Relaxed point defects in MoClSe (F-43m)

Each is one defect in a periodic cell, named by the atoms that it adds and removes. Nearby atoms may have rearranged, and its site needn't be the most stable one. Unless it was free, the lattice is the bulk crystal's, which may come from another functional.

One interstitial H atom (Cl16HMo16Se16, atomic moments summing to 0.9 μB), relaxed in HSE06:
49
Lattice="0 9.9508 0 -9.9508 0 0 0 0 9.9508" pbc="T T T"
Mo -5.868 4.084 0.8
Mo -8.922 1.03 1.048
Mo -3.916 6.036 0.957
Mo -0.989 8.963 1.011
Se -3.544 3.661 1.269
Cl -1.308 6.348 1.32
Se -6.291 6.409 1.268
Cl -3.604 8.644 1.32
Se -1.353 1.38 1.381
Cl -6.294 1.463 1.427
Cl -8.489 3.658 1.427
Se -8.572 8.599 1.381
H -5.716 4.237 2.438
Se -3.662 1.412 3.622
Se -1.366 3.62 3.59
Se -8.54 6.29 3.622
Cl -3.611 6.341 3.577
Se -6.332 8.586 3.59
Cl -1.327 8.625 3.607
Cl -8.641 1.311 3.672
Mo -0.982 5.984 3.953
Mo -3.968 8.97 3.953
Mo -6.017 1.007 4.06
Mo -8.945 3.935 4.06
Cl -6.446 3.506 4.279
Mo -3.978 0.994 5.995
Mo -1.057 3.987 5.972
Mo -8.958 5.974 5.995
Mo -5.965 8.895 5.972
Cl -1.347 1.357 6.322
Cl -3.615 3.619 6.257
Cl -6.333 6.337 6.256
Se -1.379 6.365 6.318
Cl -8.595 8.604 6.322
Se -3.587 8.573 6.318
Se -6.357 1.266 6.435
Se -8.686 3.595 6.435
Se -6.278 3.674 8.334
Se -3.604 6.348 8.53
Se -8.549 1.403 8.638
Cl -3.609 1.353 8.597
Cl -1.33 3.646 8.59
Cl -8.6 6.343 8.597
Cl -6.306 8.622 8.59
Se -1.345 8.607 8.589
Mo -3.92 3.959 8.832
Mo -5.993 6.032 8.832
Mo -0.977 1.026 8.958
Mo -8.926 8.975 8.958

One interstitial H atom (Cl16HMo16Se16, charge -1), relaxed in HSE06:
49
Lattice="0 9.9508 0 -9.9508 0 0 0 0 9.9508" pbc="T T T"
Mo -4.066 5.881 0.829
Mo -6.027 3.921 0.926
Mo -8.967 0.981 1.003
Mo -1.03 8.918 1.062
Cl -6.351 1.302 1.318
Cl -8.646 3.597 1.318
Se -3.65 3.562 1.27
Se -6.384 6.299 1.271
Se -1.384 1.348 1.386
Cl -1.425 6.319 1.45
Cl -3.629 8.522 1.45
Se -8.6 8.564 1.385
H -4.193 5.75 2.469
Cl -8.634 1.314 3.612
Se -3.624 1.371 3.595
Cl -6.353 3.595 3.574
Se -1.421 3.673 3.625
Se -8.578 6.324 3.595
Se -6.276 8.528 3.625
Cl -1.297 8.651 3.686
Mo -5.988 0.973 3.949
Mo -8.975 3.961 3.948
Mo -0.999 6.021 4.071
Mo -3.928 8.949 4.072
Cl -3.491 6.458 4.318
Mo -4.004 1.058 5.976
Mo -1.007 3.971 5.998
Mo -8.891 5.944 5.976
Mo -5.978 8.942 5.999
Cl -1.361 1.345 6.318
Se -6.388 1.357 6.31
Se -8.591 3.56 6.31
Cl -3.624 3.615 6.262
Cl -6.334 6.324 6.262
Cl -8.604 8.587 6.319
Se -1.259 6.347 6.445
Se -3.602 8.69 6.445
Se -3.667 6.282 8.364
Se -6.405 3.545 8.51
Se -8.623 1.326 8.574
Cl -3.659 1.323 8.593
Cl -1.363 3.595 8.587
Cl -8.625 6.29 8.594
Cl -6.353 8.585 8.587
Se -1.41 8.538 8.656
Mo -4.028 3.925 8.843
Mo -6.023 5.921 8.844
Mo -1.038 0.969 8.963
Mo -8.979 8.91 8.963
